Relaxed structures: CaPdAs2

Films of CaPdAs2 with (001) faces were cut to different thicknesses. Each has the bulk's composition, and bare surfaces. Indices refer to the conventional cell of the ordered crystal (Cmcm). The in-plane lattice was held at the bulk's, and all atoms relaxed.

CaPdAs2 (Cmcm), relaxed in PBEsol:
{"group": "Cmcm", "cell": {"a": 4.193, "b": 16.718, "c": 4.631}, "sites": [["As", "4c", 0, 0.2584, 0.25], ["As", "4c", 0, 0.469, 0.75], ["Ca", "4c", 0, 0.1053, 0.75], ["Pd", "4c", 0, 0.3231, 0.75]]}

The (001) surface of CaPdAs2 (Cmcm), 4.6 Å film, relaxed in r2SCAN:
8
Lattice="8.6112 -0.0373 0 -1.0372 4.1347 0 0 0 15.3154" pbc="T T F"
As 3.401 3.051 6.31
As 7.54 1.891 6.585
Pd 5.067 1.271 6.656
Ca 1.711 0.429 6.809
Ca 5.863 3.668 8.507
As 0.034 2.206 8.73
Pd 2.507 2.826 8.659
As 4.173 1.047 9.006

The (001) surface of CaPdAs2 (Cmcm), 4.6 Å film, relaxed in PBEsol:
8
Lattice="8.6177 0.0005 0 -1.0201 4.0665 0 0 0 15.3154" pbc="T T F"
As 3.426 3.021 6.327
As 7.557 1.896 6.579
Pd 5.11 1.282 6.666
Ca 1.717 0.431 6.805
Ca 5.88 3.636 8.51
Pd 2.487 2.785 8.65
As 0.041 2.171 8.737
As 4.172 1.046 8.989

The (001) surface of CaPdAs2 (Cmcm), 6.9 Å film, relaxed in r2SCAN:
12
Lattice="8.6112 -0.0373 0 -1.0372 4.1347 0 0 0 17.6308" pbc="T T F"
As 3.336 3.034 6.309
Pd 5.133 1.288 6.618
Ca 1.742 0.437 6.728
As 7.565 1.898 6.694
As 4.146 1.04 8.815
As 0.093 2.221 8.815
Pd 2.55 2.837 8.815
Ca 5.871 3.67 8.815
Ca 1.742 0.437 10.903
As 7.565 1.898 10.937
Pd 5.133 1.288 11.013
As 3.336 3.034 11.322

The (001) surface of CaPdAs2 (Cmcm), 6.9 Å film, relaxed in PBEsol:
12
Lattice="8.6177 0.0005 0 -1.0201 4.0665 0 0 0 17.6308" pbc="T T F"
As 3.369 3.006 6.365
Pd 5.181 1.3 6.646
As 7.577 1.901 6.673
Ca 1.747 0.438 6.761
As 4.141 1.039 8.815
As 0.077 2.181 8.815
Pd 2.503 2.789 8.815
Ca 5.881 3.636 8.815
Ca 1.747 0.438 10.87
Pd 5.181 1.3 10.985
As 7.577 1.901 10.958
As 3.369 3.006 11.266

The (001) surface of CaPdAs2 (Cmcm), 9.3 Å film, relaxed in r2SCAN:
16
Lattice="8.6112 -0.0373 0 -1.0372 4.1347 0 0 0 19.9462" pbc="T T F"
As 3.284 3.021 6.316
Pd 5.022 1.26 6.633
Ca 1.674 0.42 6.801
As 7.444 1.867 6.752
Ca 5.798 3.652 8.711
As 0.051 2.21 8.836
Pd 2.402 2.8 8.761
As 4.059 1.018 8.872
As 7.523 1.887 11.111
As 3.515 3.079 11.075
Ca 1.776 0.445 11.235
Pd 5.172 1.297 11.185
Ca 5.9 3.678 13.146
As 0.13 2.23 13.194
Pd 2.552 2.838 13.313
As 4.29 1.076 13.631

The (001) surface of CaPdAs2 (Cmcm), 9.3 Å film, relaxed in PBEsol:
16
Lattice="8.6177 0.0005 0 -1.0201 4.0665 0 0 0 19.9462" pbc="T T F"
As 3.306 2.991 6.39
Pd 5.063 1.27 6.682
As 7.441 1.867 6.717
Ca 1.679 0.421 6.833
Ca 5.826 3.623 8.738
As 0.023 2.167 8.824
Pd 2.353 2.751 8.798
As 4.057 1.018 8.895
Pd 5.244 1.316 11.148
As 7.574 1.9 11.122
As 3.541 3.049 11.051
Ca 1.771 0.444 11.208
Ca 5.918 3.646 13.113
As 0.156 2.2 13.229
Pd 2.535 2.797 13.264
As 4.291 1.076 13.556
